Relaxed surfaces of CuGaMgSe3 (Cc)

Miller indices refer to the conventional cell with roughly a = 7.0 Å, b = 12.1 Å, c = 7.0 Å, beta = 109.5°. A slab's termination, or an adsorbate's site, needn't be the most stable one. Unless it was free, the lattice is the bulk crystal's, which may come from another functional.

A (010) slab with CO added as an adsorbate (1 C, 4 Cu, 4 Ga, 4 Mg, 1 O and 12 Se atoms), relaxed in r2SCAN with the first 12 atoms held:
26
Lattice="6.9699 0 0 -2.2893 6.5879 0 0 0 24.6782" pbc="T T F"
Se 0.046 2.41 5.792
Se 2.396 5.714 5.811
Ga 6.672 0.192 6.462
Cu 1.996 3.501 6.562
Mg 1.237 6.516 7.943
Mg -1.044 3.23 7.968
Se 3.474 2.477 8.13
Se -1.188 5.771 8.074
Cu 0.037 0.028 10.107
Ga 2.314 3.17 10.134
Se 2.454 5.656 10.121
Se 0.047 2.432 10.154
Se -1.097 5.716 12.017
Ga 1.163 6.467 12.045
Se 3.606 2.362 12.052
Cu -1.089 3.31 12.088
Se -0.03 2.469 14.127
Se 2.312 5.784 14.054
Mg 2.393 3.235 14.21
Mg -2.2 6.511 14.186
Ga 5.526 3.485 15.725
Cu 1.279 6.49 16.156
Se 3.55 2.409 16.324
Se -1.085 5.7 16.344
C 2.141 5.894 17.662
O 2.574 5.593 18.666

A (010) slab with CO added as an adsorbate (1 C, 4 Cu, 4 Ga, 4 Mg, 1 O and 12 Se atoms), relaxed in r2SCAN with the first 12 atoms held:
26
Lattice="6.9699 0 0 -2.2893 6.5879 0 0 0 24.6782" pbc="T T F"
Se 0.046 2.41 5.792
Se 2.396 5.714 5.811
Ga 6.672 0.192 6.462
Cu 1.996 3.501 6.562
Mg 1.237 6.516 7.943
Mg -1.044 3.23 7.968
Se 3.474 2.477 8.13
Se -1.188 5.771 8.074
Cu 0.037 0.028 10.107
Ga 2.314 3.17 10.134
Se 2.454 5.656 10.121
Se 0.047 2.432 10.154
Se -1.099 5.728 12.028
Ga 1.168 6.465 12.048
Se 3.599 2.364 12.06
Cu -1.109 3.325 12.065
Se -0.069 2.494 14.112
Se 2.315 5.777 14.065
Mg 2.371 3.221 14.227
Mg -2.195 6.529 14.207
Cu 3.133 0.211 15.644
Ga 5.606 3.429 15.876
Se 3.505 2.433 16.382
Se -1.129 5.732 16.403
C -0.26 2.618 17.663
O 0.183 2.287 18.641

A (010) slab (4 Cu, 4 Ga, 4 Mg and 12 Se atoms), relaxed in r2SCAN with the first 12 atoms held:
24
Lattice="6.9699 0 0 -2.2893 6.5879 0 0 0 24.6782" pbc="T T F"
Se 0.046 2.41 5.792
Se 2.396 5.714 5.811
Ga 6.672 0.192 6.462
Cu 1.996 3.501 6.562
Mg 1.237 6.516 7.943
Mg -1.044 3.23 7.968
Se 3.474 2.477 8.13
Se -1.188 5.771 8.074
Cu 0.037 0.028 10.107
Ga 2.314 3.17 10.134
Se 2.454 5.656 10.121
Se 0.047 2.432 10.154
Se -1.098 5.726 12.03
Ga 1.167 6.463 12.045
Se 3.601 2.36 12.06
Cu -1.104 3.321 12.086
Se -0.034 2.47 14.113
Se 2.327 5.771 14.052
Mg 2.388 3.222 14.239
Mg -2.186 6.516 14.22
Cu 3.14 0.211 15.615
Ga 5.533 3.487 15.719
Se 3.545 2.421 16.371
Se -1.095 5.704 16.396
